Relaxed structures: amorphous P0.5Zr0.5O1.37N0.59 on 4H-SiC

The learned potential PET-MAD made the insulator by melting and quenching. DFT then relaxed each cell, the stacks only partly.

A periodic stack with two interfaces, and hydrogen caps where the channel is cut (C120H24N23O54P17Si120Zr17), relaxed in r2SCAN:
375
Lattice="9.2284 5.328 0 -9.2284 5.328 0 0 0 45.0667" pbc="T T T"
Si -1.542 2.696 0.026
Si 3.078 5.292 0.009
Si 6.171 5.333 0.024
Si -6.181 5.389 0.007
Si -3.107 5.351 0.038
Si -1.568 8.008 0.008
Si 4.643 2.7 0.057
Si -0.016 5.319 0.052
C 0.01 7.122 0.536
C -3.082 1.798 0.561
C -0.021 1.754 0.595
C 3.057 1.843 0.621
C -7.714 4.454 0.603
C -4.642 4.458 0.614
C 3.066 7.082 0.623
C 1.516 4.447 0.661
C 7.679 4.438 0.689
C -1.566 4.458 0.66
C 4.637 4.466 0.654
C -3.078 7.111 0.672
Si -3.078 1.781 2.493
Si -0.001 1.767 2.506
Si 3.07 1.791 2.514
Si -4.62 4.441 2.503
Si -1.546 4.441 2.531
Si 1.537 4.44 2.525
Si 4.621 4.446 2.527
Si -3.077 7.106 2.535
Si 0.006 7.107 2.49
Si 3.073 7.098 2.503
Si -1.54 9.766 2.539
Si 1.533 9.769 2.504
C -1.538 0.888 3.142
C 1.538 0.888 3.142
C -6.152 3.552 3.142
C -3.076 3.552 3.142
C 0 3.552 3.142
C 3.076 3.552 3.142
C 6.152 3.552 3.142
C -4.614 6.216 3.142
C -1.538 6.216 3.142
C 1.538 6.216 3.142
C 4.614 6.216 3.142
C 0 8.88 3.142
Si -1.538 0.888 5.036
Si 1.538 0.888 5.036
Si -6.152 3.552 5.036
Si -3.076 3.552 5.036
Si 0 3.552 5.036
Si 3.076 3.552 5.036
Si 6.152 3.552 5.036
Si -4.614 6.216 5.036
Si -1.538 6.216 5.036
Si 1.538 6.216 5.036
Si 4.614 6.216 5.036
Si 0 8.88 5.036
C -3.076 1.776 5.666
C 0 1.776 5.666
C 3.076 1.776 5.666
C -7.69 4.44 5.666
C -4.614 4.44 5.666
C -1.538 4.44 5.666
C 1.538 4.44 5.666
C 4.614 4.44 5.666
C 7.69 4.44 5.666
C -3.076 7.104 5.666
C 0 7.104 5.666
C 3.076 7.104 5.666
Si -3.076 1.776 7.554
Si 0 1.776 7.554
Si 3.076 1.776 7.554
Si -7.69 4.44 7.554
Si -4.614 4.44 7.554
Si -1.538 4.44 7.554
Si 1.538 4.44 7.554
Si 4.614 4.44 7.554
Si 7.69 4.44 7.554
Si -3.076 7.104 7.554
Si 0 7.104 7.554
Si 3.076 7.104 7.554
C 0 0 8.178
C -4.614 2.664 8.178
C -1.538 2.664 8.178
C 1.538 2.664 8.178
C 4.614 2.664 8.178
C -6.152 5.328 8.178
C -3.076 5.328 8.178
C 0 5.328 8.178
C 3.076 5.328 8.178
C 6.152 5.328 8.178
C -1.538 7.992 8.178
C 1.538 7.992 8.178
Si 0 0 10.071
Si -4.614 2.664 10.071
Si -1.538 2.664 10.071
Si 1.538 2.664 10.071
Si 4.614 2.664 10.071
Si -6.152 5.328 10.071
Si -3.076 5.328 10.071
Si 0 5.328 10.071
Si 3.076 5.328 10.071
Si 6.152 5.328 10.071
Si -1.538 7.992 10.071
Si 1.538 7.992 10.071
C -3.076 1.776 10.702
C 0 1.776 10.702
C 3.076 1.776 10.702
C -7.69 4.44 10.702
C -4.614 4.44 10.702
C -1.538 4.44 10.702
C 1.538 4.44 10.702
C 4.614 4.44 10.702
C 7.69 4.44 10.702
C -3.076 7.104 10.702
C 0 7.104 10.702
C 3.076 7.104 10.702
H -3.076 1.776 11.772
H 0 1.776 11.772
H 3.076 1.776 11.772
H -7.69 4.44 11.772
H -4.614 4.44 11.772
H -1.538 4.44 11.772
H 1.538 4.44 11.772
H 4.614 4.44 11.772
H 7.69 4.44 11.772
H -3.076 7.104 11.772
H 0 7.104 11.772
H 3.076 7.104 11.772
H -3.076 1.776 15.632
H 0 1.776 15.632
H 3.076 1.776 15.632
H -7.69 4.44 15.632
H -4.614 4.44 15.632
H -1.538 4.44 15.632
H 1.538 4.44 15.632
H 4.614 4.44 15.632
H 7.69 4.44 15.632
H -3.076 7.104 15.632
H 0 7.104 15.632
H 3.076 7.104 15.632
C -3.076 1.776 16.702
C 0 1.776 16.702
C 3.076 1.776 16.702
C -7.69 4.44 16.702
C -4.614 4.44 16.702
C -1.538 4.44 16.702
C 1.538 4.44 16.702
C 4.614 4.44 16.702
C 7.69 4.44 16.702
C -3.076 7.104 16.702
C 0 7.104 16.702
C 3.076 7.104 16.702
Si 0 0 17.333
Si -4.614 2.664 17.333
Si -1.538 2.664 17.333
Si 1.538 2.664 17.333
Si 4.614 2.664 17.333
Si -6.152 5.328 17.333
Si -3.076 5.328 17.333
Si 0 5.328 17.333
Si 3.076 5.328 17.333
Si 6.152 5.328 17.333
Si -1.538 7.992 17.333
Si 1.538 7.992 17.333
C 0 0 19.227
C -4.614 2.664 19.227
C -1.538 2.664 19.227
C 1.538 2.664 19.227
C 4.614 2.664 19.227
C -6.152 5.328 19.227
C -3.076 5.328 19.227
C 0 5.328 19.227
C 3.076 5.328 19.227
C 6.152 5.328 19.227
C -1.538 7.992 19.227
C 1.538 7.992 19.227
Si -3.076 1.776 19.85
Si 0 1.776 19.85
Si 3.076 1.776 19.85
Si -7.69 4.44 19.85
Si -4.614 4.44 19.85
Si -1.538 4.44 19.85
Si 1.538 4.44 19.85
Si 4.614 4.44 19.85
Si 7.69 4.44 19.85
Si -3.076 7.104 19.85
Si 0 7.104 19.85
Si 3.076 7.104 19.85
C -3.076 1.776 21.738
C 0 1.776 21.738
C 3.076 1.776 21.738
C -7.69 4.44 21.738
C -4.614 4.44 21.738
C -1.538 4.44 21.738
C 1.538 4.44 21.738
C 4.614 4.44 21.738
C 7.69 4.44 21.738
C -3.076 7.104 21.738
C 0 7.104 21.738
C 3.076 7.104 21.738
Si -1.538 0.888 22.369
Si 1.538 0.888 22.369
Si -6.152 3.552 22.369
Si -3.076 3.552 22.369
Si 0 3.552 22.369
Si 3.076 3.552 22.369
Si 6.152 3.552 22.369
Si -4.614 6.216 22.369
Si -1.538 6.216 22.369
Si 1.538 6.216 22.369
Si 4.614 6.216 22.369
Si 0 8.88 22.369
C -1.538 0.888 24.262
C 1.538 0.888 24.262
C -6.152 3.552 24.262
C -3.076 3.552 24.262
C 0 3.552 24.262
C 3.076 3.552 24.262
C 6.152 3.552 24.262
C -4.614 6.216 24.262
C -1.538 6.216 24.262
C 1.538 6.216 24.262
C 4.614 6.216 24.262
C 0 8.88 24.262
Si -0.007 7.1 24.826
Si 0.001 1.779 24.903
Si -7.685 4.445 24.853
Si -4.616 4.433 24.885
Si -1.539 4.434 24.911
Si 1.547 4.438 24.909
Si 4.608 4.441 24.929
Si -6.141 7.107 24.882
Si -3.075 7.102 24.907
Si 3.087 7.091 24.883
Si 6.152 7.099 24.946
Si -1.533 9.769 24.893
C -7.665 4.431 26.712
C -4.617 4.407 26.745
C -6.117 7.099 26.744
C 0.002 7.081 26.659
C 0.017 1.775 26.781
C -1.54 4.418 26.827
C 1.538 4.417 26.821
C 4.615 4.426 26.841
C -3.054 7.087 26.81
C 3.087 7.069 26.762
C -1.5 9.758 26.77
C 6.152 7.077 26.902
Si 1.54 7.978 27.17
Si -6.133 5.327 27.342
Si 0.001 5.333 27.331
Si 1.582 2.624 27.41
Si -9.177 5.326 27.381
Si -3.109 5.287 27.431
Si -4.592 7.969 27.441
Si -1.488 7.981 27.363
Si -1.507 2.64 27.498
Si 6.191 5.259 27.481
Si 4.576 7.989 27.457
Si 3.071 5.329 27.563
O 1.347 7.844 28.832
O 1.753 2.533 29.025
O -3.323 5.163 29.023
O -8.958 5.366 28.974
O -6.147 5.403 28.958
O 0.025 5.647 28.991
O -1.426 2.621 29.122
O 6.321 4.907 29.07
O -4.496 7.942 29.112
N -1.236 7.908 29.103
O 4.283 8.021 29.088
N 2.93 5.351 29.289
P 0.057 7.115 29.551
Zr -2.947 8.67 30.312
Zr 2.858 7.567 30.415
Zr -4.658 5.413 30.517
Zr -7.762 5.933 30.463
Zr 2.772 3.592 30.569
O 0.635 7.141 30.932
O -6.467 4.147 31.04
Zr -1.249 2.317 31.085
O -2.776 6.544 31.119
O -5.885 6.897 31.131
O 0.846 2.498 31.269
O 6.162 6.617 31.308
O -0.343 0.272 31.469
N 4.729 4.319 31.451
N -1.135 4.318 31.896
P 5.14 5.772 32.072
N 3.728 6.659 32.131
P -2.255 5.411 32.175
O -3.655 4.698 32.254
O -2.018 8.829 32.262
O 2.257 4.24 32.451
O -0.825 1.984 33.316
Zr 0.493 3.521 33.326
N -1.701 6.391 33.384
O 1.431 6.918 33.377
Zr 8.549 5.291 33.463
O 5.637 5.478 33.489
P -2.174 7.921 33.514
P 2.966 6.933 33.558
O -8.04 4.97 33.769
Zr 3.818 3.982 33.892
O 3.44 8.3 34.004
N -3.612 8.032 34.224
O -1.038 8.52 34.402
O 2.126 2.756 34.538
O 3.255 5.84 34.585
Zr 0.059 6.691 34.903
N -0.032 4.594 35.03
Zr -6.944 4.116 35.226
O -0.762 0.491 35.581
N 4.124 3.684 35.948
P -3.833 8.016 35.897
O 1.25 8.01 35.887
O -2.76 4.964 36.099
O -5.178 4.201 36.271
N -4.67 6.655 36.36
Zr 2.623 2.39 36.498
O -7.597 5.753 36.506
Zr -1.004 4.142 36.741
N -2.542 8.347 36.73
P 0.094 0.734 36.803
P -4.135 5.185 36.8
O 0.228 2.297 37.043
O -0.345 6.216 36.983
P 5.532 6.85 37.567
O -2.603 2.836 37.694
O 8.911 5.2 37.972
O 6.363 5.721 38.161
O 3.788 5.084 38.281
N -3.973 4.99 38.388
Zr -2.038 9.204 38.405
O 2.975 2.749 38.509
P -0.191 6.367 38.527
N 4.661 7.607 38.839
N -0.746 4.891 38.905
O 1.291 6.56 38.87
P -3.541 3.587 38.952
O -0.926 7.572 39.062
P 3.896 3.793 39.161
O 5.358 3.329 39.288
Zr 3.09 6.389 39.696
N -2.657 3.558 40.242
P -1.359 4.483 40.395
N 3.323 4.369 40.556
O -1.801 5.844 41.027
N -0.201 3.784 41.247
O 7.454 4.338 41.292
N -5.098 6.697 41.334
N -5.985 4.036 41.402
O 2.854 6.913 41.577
P -5.77 5.458 42.018
Zr -3.051 6.924 42.143
Zr 3.117 3.36 42.316
P 3.146 8.113 42.489
P -0.093 3.633 42.791
P -1.636 9.701 42.772
N 1.265 2.872 43.279
N 4.439 7.99 43.344
O -1.327 2.878 43.44
O 6.408 5.226 43.433
N -6.328 5.667 43.435
O 1.798 8.146 43.378
N -1.715 8.181 43.355
O -0.338 10.416 43.384
O 4.739 2.752 43.474
O 3.122 4.976 43.483
O -0.089 5.08 43.468
O -3.097 5.526 43.47
Si 1.485 2.692 45.042
Si 1.588 8.015 45.029
Si 4.576 8.002 45.001
Si -0.051 10.619 45.055

A periodic stack with two interfaces, and hydrogen caps where the channel is cut (C120H24N23O54P17Si120Zr17), relaxed in r2SCAN:
375
Lattice="9.2284 5.328 0 -9.2284 5.328 0 0 0 44.7953" pbc="T T T"
Si 1.57 2.654 0.01
Si -3.053 5.323 0.021
Si -0.041 5.257 -0.004
Si 1.539 8.049 0.021
Si -1.482 2.572 0.089
Si -9.191 5.324 0.077
C 0.002 7.088 0.535
C -4.58 4.417 0.575
C -1.551 4.386 0.633
C 1.521 4.431 0.634
C 4.59 4.466 0.557
C -6.13 7.097 0.637
C -3.074 7.105 0.597
C 3.072 7.139 0.606
C 6.175 7.082 0.633
C -1.527 9.767 0.602
C 0.045 1.755 0.72
C -7.672 4.443 0.687
Si -7.687 4.44 2.543
Si -4.606 4.434 2.494
Si -1.541 4.427 2.527
Si 1.535 4.437 2.516
Si 4.607 4.446 2.484
Si 7.691 4.44 2.502
Si -6.149 7.102 2.511
Si -3.078 7.105 2.498
Si 0.003 7.101 2.483
Si 3.075 7.113 2.506
Si 6.156 7.099 2.516
Si 0.01 1.769 2.558
C -1.538 0.888 3.142
C 1.538 0.888 3.142
C -6.152 3.552 3.142
C -3.076 3.552 3.142
C 0 3.552 3.142
C 3.076 3.552 3.142
C 6.152 3.552 3.142
C -4.614 6.216 3.142
C -1.538 6.216 3.142
C 1.538 6.216 3.142
C 4.614 6.216 3.142
C 0 8.88 3.142
Si -1.538 0.888 5.036
Si 1.538 0.888 5.036
Si -6.152 3.552 5.036
Si -3.076 3.552 5.036
Si 0 3.552 5.036
Si 3.076 3.552 5.036
Si 6.152 3.552 5.036
Si -4.614 6.216 5.036
Si -1.538 6.216 5.036
Si 1.538 6.216 5.036
Si 4.614 6.216 5.036
Si 0 8.88 5.036
C -3.076 1.776 5.666
C 0 1.776 5.666
C 3.076 1.776 5.666
C -7.69 4.44 5.666
C -4.614 4.44 5.666
C -1.538 4.44 5.666
C 1.538 4.44 5.666
C 4.614 4.44 5.666
C 7.69 4.44 5.666
C -3.076 7.104 5.666
C 0 7.104 5.666
C 3.076 7.104 5.666
Si -3.076 1.776 7.554
Si 0 1.776 7.554
Si 3.076 1.776 7.554
Si -7.69 4.44 7.554
Si -4.614 4.44 7.554
Si -1.538 4.44 7.554
Si 1.538 4.44 7.554
Si 4.614 4.44 7.554
Si 7.69 4.44 7.554
Si -3.076 7.104 7.554
Si 0 7.104 7.554
Si 3.076 7.104 7.554
C 0 0 8.178
C -4.614 2.664 8.178
C -1.538 2.664 8.178
C 1.538 2.664 8.178
C 4.614 2.664 8.178
C -6.152 5.328 8.178
C -3.076 5.328 8.178
C 0 5.328 8.178
C 3.076 5.328 8.178
C 6.152 5.328 8.178
C -1.538 7.992 8.178
C 1.538 7.992 8.178
Si 0 0 10.071
Si -4.614 2.664 10.071
Si -1.538 2.664 10.071
Si 1.538 2.664 10.071
Si 4.614 2.664 10.071
Si -6.152 5.328 10.071
Si -3.076 5.328 10.071
Si 0 5.328 10.071
Si 3.076 5.328 10.071
Si 6.152 5.328 10.071
Si -1.538 7.992 10.071
Si 1.538 7.992 10.071
C -3.076 1.776 10.702
C 0 1.776 10.702
C 3.076 1.776 10.702
C -7.69 4.44 10.702
C -4.614 4.44 10.702
C -1.538 4.44 10.702
C 1.538 4.44 10.702
C 4.614 4.44 10.702
C 7.69 4.44 10.702
C -3.076 7.104 10.702
C 0 7.104 10.702
C 3.076 7.104 10.702
H -3.076 1.776 11.772
H 0 1.776 11.772
H 3.076 1.776 11.772
H -7.69 4.44 11.772
H -4.614 4.44 11.772
H -1.538 4.44 11.772
H 1.538 4.44 11.772
H 4.614 4.44 11.772
H 7.69 4.44 11.772
H -3.076 7.104 11.772
H 0 7.104 11.772
H 3.076 7.104 11.772
H -3.076 1.776 15.632
H 0 1.776 15.632
H 3.076 1.776 15.632
H -7.69 4.44 15.632
H -4.614 4.44 15.632
H -1.538 4.44 15.632
H 1.538 4.44 15.632
H 4.614 4.44 15.632
H 7.69 4.44 15.632
H -3.076 7.104 15.632
H 0 7.104 15.632
H 3.076 7.104 15.632
C -3.076 1.776 16.702
C 0 1.776 16.702
C 3.076 1.776 16.702
C -7.69 4.44 16.702
C -4.614 4.44 16.702
C -1.538 4.44 16.702
C 1.538 4.44 16.702
C 4.614 4.44 16.702
C 7.69 4.44 16.702
C -3.076 7.104 16.702
C 0 7.104 16.702
C 3.076 7.104 16.702
Si 0 0 17.333
Si -4.614 2.664 17.333
Si -1.538 2.664 17.333
Si 1.538 2.664 17.333
Si 4.614 2.664 17.333
Si -6.152 5.328 17.333
Si -3.076 5.328 17.333
Si 0 5.328 17.333
Si 3.076 5.328 17.333
Si 6.152 5.328 17.333
Si -1.538 7.992 17.333
Si 1.538 7.992 17.333
C 0 0 19.227
C -4.614 2.664 19.227
C -1.538 2.664 19.227
C 1.538 2.664 19.227
C 4.614 2.664 19.227
C -6.152 5.328 19.227
C -3.076 5.328 19.227
C 0 5.328 19.227
C 3.076 5.328 19.227
C 6.152 5.328 19.227
C -1.538 7.992 19.227
C 1.538 7.992 19.227
Si -3.076 1.776 19.85
Si 0 1.776 19.85
Si 3.076 1.776 19.85
Si -7.69 4.44 19.85
Si -4.614 4.44 19.85
Si -1.538 4.44 19.85
Si 1.538 4.44 19.85
Si 4.614 4.44 19.85
Si 7.69 4.44 19.85
Si -3.076 7.104 19.85
Si 0 7.104 19.85
Si 3.076 7.104 19.85
C -3.076 1.776 21.738
C 0 1.776 21.738
C 3.076 1.776 21.738
C -7.69 4.44 21.738
C -4.614 4.44 21.738
C -1.538 4.44 21.738
C 1.538 4.44 21.738
C 4.614 4.44 21.738
C 7.69 4.44 21.738
C -3.076 7.104 21.738
C 0 7.104 21.738
C 3.076 7.104 21.738
Si -1.538 0.888 22.369
Si 1.538 0.888 22.369
Si -6.152 3.552 22.369
Si -3.076 3.552 22.369
Si 0 3.552 22.369
Si 3.076 3.552 22.369
Si 6.152 3.552 22.369
Si -4.614 6.216 22.369
Si -1.538 6.216 22.369
Si 1.538 6.216 22.369
Si 4.614 6.216 22.369
Si 0 8.88 22.369
C -1.538 0.888 24.262
C 1.538 0.888 24.262
C -6.152 3.552 24.262
C -3.076 3.552 24.262
C 0 3.552 24.262
C 3.076 3.552 24.262
C 6.152 3.552 24.262
C -4.614 6.216 24.262
C -1.538 6.216 24.262
C 1.538 6.216 24.262
C 4.614 6.216 24.262
C 0 8.88 24.262
Si -0.004 1.777 24.885
Si 3.071 1.783 24.88
Si -7.673 4.44 24.911
Si -4.618 4.438 24.895
Si -1.526 4.423 24.917
Si 1.524 4.45 24.891
Si 4.608 4.445 24.882
Si -3.08 7.102 24.877
Si -0.009 7.106 24.908
Si 3.08 7.104 24.895
Si 6.146 7.105 24.902
Si -1.535 9.764 24.88
C -3.108 7.093 26.744
C -1.532 9.769 26.747
C 0.002 1.764 26.766
C 3.044 1.821 26.792
C -1.516 4.386 26.826
C -7.634 4.453 26.842
C -4.617 4.451 26.792
C 1.497 4.472 26.78
C 4.586 4.455 26.767
C -0.033 7.124 26.808
C 3.076 7.114 26.768
C 6.121 7.104 26.792
Si 1.484 2.711 27.335
Si -4.633 2.676 27.441
Si 4.595 2.692 27.35
Si -3.052 5.298 27.351
Si 6.141 5.324 27.353
Si -6.089 5.4 27.436
Si 3.037 5.351 27.409
Si -1.594 8 27.409
Si 1.542 7.979 27.416
Si 0.024 10.64 27.362
Si -1.553 2.565 27.494
Si -0.036 5.362 27.482
O 1.358 2.87 29.021
O -2.904 5.266 28.962
O 2.845 5.384 29.011
O 1.57 7.838 29.026
O 0.049 10.593 28.99
O -1.559 2.153 29.068
O -4.639 2.769 29.077
N 4.63 2.776 29.145
N 6.188 5.084 29.062
O -5.781 5.764 29.088
N -1.919 7.983 29.139
O -0.107 5.548 29.154
P 6.068 3.589 29.7
P -5.211 6.862 30.096
Zr 7.896 5.669 30.269
Zr -1.85 6.155 30.335
Zr 1.768 6.407 30.365
P 1.452 2.802 30.538
N 2.725 1.951 31.025
Zr 4.759 7.857 31.029
N -4.031 6.42 31.064
O 6.245 3.833 31.171
N 0.113 2.145 31.267
O 1.528 4.157 31.33
O -1.579 4.29 31.43
O 3.581 6.446 31.353
O -0.248 7.109 31.491
O -2.432 1.898 31.561
O 1.829 8.297 31.577
O -0.313 9.715 31.627
P -1.244 2.884 31.843
P 0.404 8.442 32.081
O -4.624 3.937 32.426
Zr -4.65 5.811 32.933
Zr 1.423 2.798 33.284
N -0.903 2.766 33.437
N 0.372 8.361 33.678
O -3.045 6.49 33.849
N -6.438 6.768 34.032
P -1.879 2.551 34.679
O 6.684 6.33 34.695
O -2.969 3.531 34.931
O 1.228 3.671 34.913
P 0.038 8.764 35.089
O -0.516 10.312 35.17
P -5.82 6.826 35.52
O 4.407 2.748 35.65
O -4.821 5.622 35.57
P 7.721 5.942 35.85
Zr -2.878 6.981 35.769
O -1.048 7.968 35.791
O 3.627 8.179 35.794
N -0.948 2.11 35.967
O 1.268 9.034 36.029
P 2.549 8.45 36.836
N 2.548 1.63 36.871
Zr 0.898 3.075 36.902
Zr -4.045 3.896 36.851
O -2.629 5.397 36.889
O 7.17 5.306 37.13
O 5.662 7.26 37.334
O 2.031 7.221 37.533
N 2.244 4.41 37.566
O -3.418 7.69 37.737
Zr 3.903 3.325 37.805
N -5.997 4.258 37.781
P 6.061 6.092 38.232
O -0.305 4.086 38.262
O 4.993 5.033 38.27
O -0.716 6.735 38.417
O 0.489 1.629 38.475
Zr 1.03 5.762 38.646
Zr -7.062 5.824 38.786
O 0.677 9.541 38.752
O -2.946 3.986 38.882
Zr -2.501 6.444 39.012
O 3.335 2.199 39.506
Zr -0.971 2.656 39.573
N 6.766 6.482 39.578
P 0.72 8.935 40.135
O 1.283 7.485 40.225
P -3.548 4.061 40.351
O 1.337 4.869 40.439
O -4.103 5.473 40.371
O -4.495 2.924 40.595
N -3.091 8.077 40.644
O -0.713 8.878 40.752
N -7.548 4.624 40.927
O 0.024 1.839 41.122
O 4.25 5.054 41.062
N -1.303 6.346 41.098
N -2.1 3.885 41.192
Zr 4.247 3.071 41.274
P -1.777 7.892 41.546
Zr 5.439 6.479 41.659
Zr 1.216 6.084 41.902
P -1.645 5.145 42.171
P -7.495 4.632 42.541
P 0.22 1.777 42.636
N -0.283 5.119 43.05
N -1.617 8.104 43.045
N 1.435 2.623 43.108
N -6.178 5.191 43.106
O -2.874 5.334 43.129
O 6.207 5.395 43.116
N -8.902 5.465 43.099
O 4.734 7.686 43.136
O 1.448 8.376 43.078
O -1.206 2.233 43.236
O 4.513 2.69 43.151
O 2.627 5.581 43.187
Si 6.168 5.325 44.748
Si 4.651 7.946 44.736
Si -1.557 8.011 44.701
Si 4.599 2.667 44.776
Si -6.118 5.324 44.788
Si 3.003 5.371 44.783
